Relaxed point defects in Lu3Al5O12 (Ia-3d)

Each is one defect in a periodic cell, named by the atoms that it adds and removes. Nearby atoms may have rearranged, and its site needn't be the most stable one. Unless it was free, the lattice is the bulk crystal's, which may come from another functional.

One O vacancy (Al20Lu12O47), relaxed in HSE06:
79
Lattice="5.9534 5.9534 -5.9534 11.9068 11.9068 0 0 -11.9068 11.9068" pbc="T T T"
O 9.288 7.15 -3.595
O 10.712 9.546 -3.332
O 16.661 14.269 -3.332
Lu 7.445 5.943 -2.96
Al 8.932 8.929 -2.978
Al 13.395 11.91 -2.982
O 14.521 13.106 -2.347
O 5.596 5.351 -1.798
O 12.262 11.296 -1.783
Lu 5.944 2.992 -1.49
Lu 11.908 8.916 -1.495
O 3.597 3.324 -1.191
O 9.536 8.576 -1.199
O 7.733 6.311 -0.617
O 16.066 11.56 -0.595
Al 5.953 0.002 0.006
Lu 2.977 1.495 0.015
Lu 8.928 4.47 0
Al 11.909 5.966 -0.005
Al 8.928 7.445 0.003
Al 14.868 10.423 0.015
Al 11.895 11.881 -0.018
O 6.569 4.178 0.348
O 11.29 10.114 0.339
O 5.336 1.783 0.355
O 12.526 7.736 0.357
O 1.75 -0.347 0.642
O 10.127 6.312 0.616
O 9.565 2.635 1.195
O 15.496 9.286 1.202
Al 5.958 2.98 1.485
Al 11.908 8.933 1.491
O 5.613 -0.619 1.786
O 12.258 5.345 1.781
O 8.579 4.761 2.358
O 14.533 7.147 2.364
O 1.201 -2.368 2.628
O 7.157 2.368 2.618
Al 4.475 0.001 2.977
Lu 7.475 0.001 2.984
Al 8.937 2.977 2.979
Lu 10.412 5.966 2.986
Al 13.394 5.959 2.983
Al 14.885 8.923 2.981
O 10.713 3.617 3.339
O 16.666 8.308 3.338
O 3.333 -1.194 3.593
O 9.299 1.204 3.574
O 5.606 0.626 4.172
O 12.253 6.569 4.176
Al 5.949 -2.988 4.481
Al 11.904 2.969 4.464
O 2.368 -3.329 4.763
O 8.312 3.339 4.76
O 7.74 -0.345 5.338
O 16.081 6.299 5.342
O 5.343 -1.767 5.594
O 11.289 1.786 5.609
O 12.523 4.171 5.597
O 6.523 -4.185 5.664
Al 8.937 -1.482 5.945
Lu 8.945 1.49 5.937
Al 2.987 -4.462 5.962
Lu 14.876 4.465 5.964
O 1.782 -5.593 6.566
O 10.132 -0.352 6.57
O 8.315 -2.612 7.148
O 14.264 2.622 7.156
Lu 11.91 2.98 7.45
Lu 5.954 -2.911 7.454
O 12.26 0.616 7.73
O 3.333 -7.142 8.308
Al 4.547 -5.888 8.791
Al 2.98 -8.918 8.934
Lu 10.416 -0.007 8.917
O 1.2 -8.327 9.305
O 7.137 -3.609 9.265
O 8.57 -1.201 9.542
Al 5.948 -5.95 11.893
